Relaxed point defects in ScAgSe2 (R3m)

Each is one defect in a periodic cell, named by the atoms that it adds and removes. Nearby atoms may have rearranged, and its site needn't be the most stable one. Unless it was free, the lattice is the bulk crystal's, which may come from another functional.

One Ag vacancy (Ag15Sc16Se32), relaxed in r2SCAN:
63
Lattice="7.8504 -4.5325 -7.1319 0 9.0649 -7.1319 15.7009 9.0649 -7.1319" pbc="T T T"
Ag 17.672 10.203 -18.322
Ag 21.61 10.266 -18.313
Ag 19.696 13.582 -18.313
Se 11.787 6.805 -15.781
Se 15.701 6.805 -15.772
Se 19.614 6.805 -15.781
Se 13.744 10.195 -15.772
Se 17.658 10.195 -15.772
Se 15.701 13.584 -15.781
Sc 19.625 11.33 -14.351
Sc 7.85 4.532 -14.251
Sc 13.737 7.931 -14.339
Sc 17.665 7.931 -14.339
Sc 21.585 7.904 -14.333
Sc 15.701 11.333 -14.339
Sc 17.638 14.741 -14.333
Se 9.808 5.663 -12.751
Se 21.593 5.663 -12.751
Se 15.701 15.869 -12.751
Se 13.734 5.668 -12.741
Se 17.668 5.668 -12.741
Se 11.775 9.06 -12.741
Se 15.701 9.065 -12.74
Se 19.626 9.06 -12.741
Se 13.742 12.467 -12.741
Se 17.66 12.467 -12.741
Ag 13.73 1.138 -11.19
Ag 9.791 1.201 -11.181
Ag 11.706 4.517 -11.181
Ag 15.701 4.525 -11.19
Ag 5.936 7.879 -11.181
Ag 9.765 7.879 -11.181
Ag 13.728 7.926 -11.166
Ag 17.673 7.926 -11.166
Ag 7.85 11.322 -11.19
Ag 11.769 11.335 -11.19
Ag 15.701 11.343 -11.166
Se 7.85 4.532 -8.686
Se 7.85 -2.283 -8.621
Se 5.879 1.119 -8.636
Se 9.822 1.119 -8.636
Se 3.908 4.532 -8.636
Se 11.793 4.532 -8.636
Se 1.948 7.94 -8.621
Se 5.88 7.947 -8.636
Se 9.821 7.947 -8.636
Se 13.753 7.94 -8.621
Sc 7.85 2.317 -7.261
Sc 5.932 5.64 -7.261
Sc 9.769 5.64 -7.261
Sc 9.817 -1.161 -7.201
Sc 11.777 2.265 -7.219
Sc 13.764 5.676 -7.201
Sc 3.903 9.082 -7.201
Sc 7.85 9.067 -7.219
Sc 11.798 9.082 -7.201
Se 7.85 0.011 -5.627
Se 5.885 3.398 -5.62
Se 9.816 3.398 -5.62
Se 3.934 6.793 -5.627
Se 7.85 6.802 -5.62
Se 11.766 6.793 -5.627
Ag 3.932 2.27 -4.058
